Relaxed structures: P21/c MoO2(10-1) on F-43m AlAs(110)

4 cells of MoO2(10-1) on 5 of AlAs(110), with [101] along [001]; the film is strained by +3.0% and +1.8% in the plane and −3.3% along its normal. The learned potential PET-MAD placed the film on the substrate, for up to three pairs of terminations. DFT then relaxed up to 6 Å on each side of the interface, with the rest of the substrate held and the rest of the film rigid, and the same atoms of each slab alone.

The strained slab of P21/c MoO2(10-1) alone (40 Mo and 80 O atoms), relaxed in r2SCAN+rVV10:
120
Lattice="0 5.6672 0 -20.0365 0 0 0 0 25.6" pbc="T T F"
O -17.504 2.798 6.807
O -12.494 2.798 6.807
O -7.486 2.798 6.807
O -2.476 2.798 6.807
O -16.638 0.093 7.219
O -11.629 0.093 7.219
O -6.62 0.093 7.219
O -1.611 0.093 7.219
Mo -17.373 4.213 8.025
Mo -12.364 4.213 8.025
Mo -7.354 4.213 8.025
Mo -2.345 4.213 8.025
Mo -17.298 1.563 8.256
Mo -12.288 1.563 8.256
Mo -7.279 1.563 8.256
Mo -2.27 1.563 8.256
O -18.45 0.058 8.939
O -13.441 0.058 8.94
O -8.432 0.058 8.939
O -3.423 0.058 8.939
O -18.464 2.945 9.17
O -13.455 2.945 9.17
O -8.446 2.945 9.17
O -3.437 2.945 9.17
O -15.97 4.286 9.318
O -10.96 4.286 9.318
O -5.951 4.286 9.318
O -0.942 4.286 9.318
O -15.833 1.58 9.435
O -10.824 1.58 9.434
O -5.815 1.58 9.435
O -0.806 1.58 9.434
Mo -19.893 5.605 10.407
Mo -14.884 5.605 10.407
Mo -9.874 5.605 10.407
Mo -4.865 5.605 10.407
Mo -19.925 3.127 10.536
Mo -14.916 3.127 10.536
Mo -9.907 3.127 10.536
Mo -4.898 3.127 10.536
O -18.942 1.494 11.399
O -13.933 1.494 11.399
O -8.924 1.494 11.399
O -3.915 1.494 11.399
O -18.818 4.433 11.576
O -13.809 4.433 11.576
O -8.8 4.433 11.576
O -3.791 4.433 11.576
O -16.323 0.113 11.671
O -11.314 0.113 11.671
O -6.305 0.113 11.671
O -1.296 0.113 11.671
O -16.432 3.032 11.836
O -11.422 3.032 11.836
O -6.413 3.032 11.836
O -1.404 3.032 11.836
Mo -17.438 1.412 12.71
Mo -12.429 1.412 12.71
Mo -7.42 1.412 12.71
Mo -2.41 1.412 12.71
Mo -17.345 4.588 12.885
Mo -12.336 4.588 12.885
Mo -7.327 4.588 12.885
Mo -2.317 4.588 12.885
O -18.336 2.962 13.782
O -13.327 2.962 13.782
O -8.318 2.962 13.782
O -3.309 2.962 13.782
O -18.432 0.214 13.95
O -13.423 0.214 13.95
O -8.414 0.214 13.95
O -3.404 0.214 13.95
O -15.957 1.566 14.025
O -10.948 1.566 14.025
O -5.939 1.566 14.025
O -0.93 1.566 14.025
O -15.83 4.493 14.187
O -10.821 4.493 14.187
O -5.812 4.493 14.187
O -0.803 4.493 14.187
Mo -19.858 2.877 15.049
Mo -14.848 2.877 15.049
Mo -9.839 2.877 15.049
Mo -4.83 2.877 15.049
Mo -19.91 0.375 15.178
Mo -14.901 0.375 15.178
Mo -9.892 0.375 15.178
Mo -4.883 0.375 15.178
O -18.928 4.402 16.16
O -13.919 4.402 16.16
O -8.909 4.402 16.16
O -3.9 4.402 16.16
O -18.852 1.688 16.305
O -13.842 1.688 16.305
O -8.833 1.688 16.305
O -3.824 1.688 16.305
O -16.293 3.034 16.448
O -11.284 3.034 16.448
O -6.274 3.034 16.448
O -1.265 3.034 16.448
O -16.334 0.246 16.619
O -11.325 0.246 16.619
O -6.316 0.246 16.619
O -1.307 0.246 16.619
Mo -17.482 4.404 17.356
Mo -12.473 4.404 17.356
Mo -7.464 4.404 17.356
Mo -2.455 4.404 17.356
Mo -17.415 1.784 17.506
Mo -12.406 1.784 17.506
Mo -7.397 1.784 17.506
Mo -2.388 1.784 17.506
O -17.985 0.214 18.479
O -12.976 0.214 18.479
O -7.966 0.214 18.479
O -2.957 0.214 18.479
O -17.424 3.156 18.811
O -12.415 3.156 18.811
O -7.406 3.156 18.811
O -2.397 3.156 18.811
